Relaxed crystal structures

LiSbO3 (R-3), relaxed in r2SCAN+rVV10:
{"group": "R-3", "cell": {"a": 5.202, "c": 14.265}, "sites": [["Li", "6c", 0, 0, 0.3679], ["Sb", "6c", 0, 0, 0.1576], ["O", "18f", 0.3185, 0.0236, 0.244]]}

MgGeO3 (R3c), relaxed in HSEsol:
{"group": "R3c", "cell": {"a": 4.954, "c": 13.015}, "sites": [["Mg", "6a", 0, 0, 0.287], ["Ge", "6a", 0, 0, -0.0002], ["O", "18b", 0.0541, 0.3486, 0.0684]]}
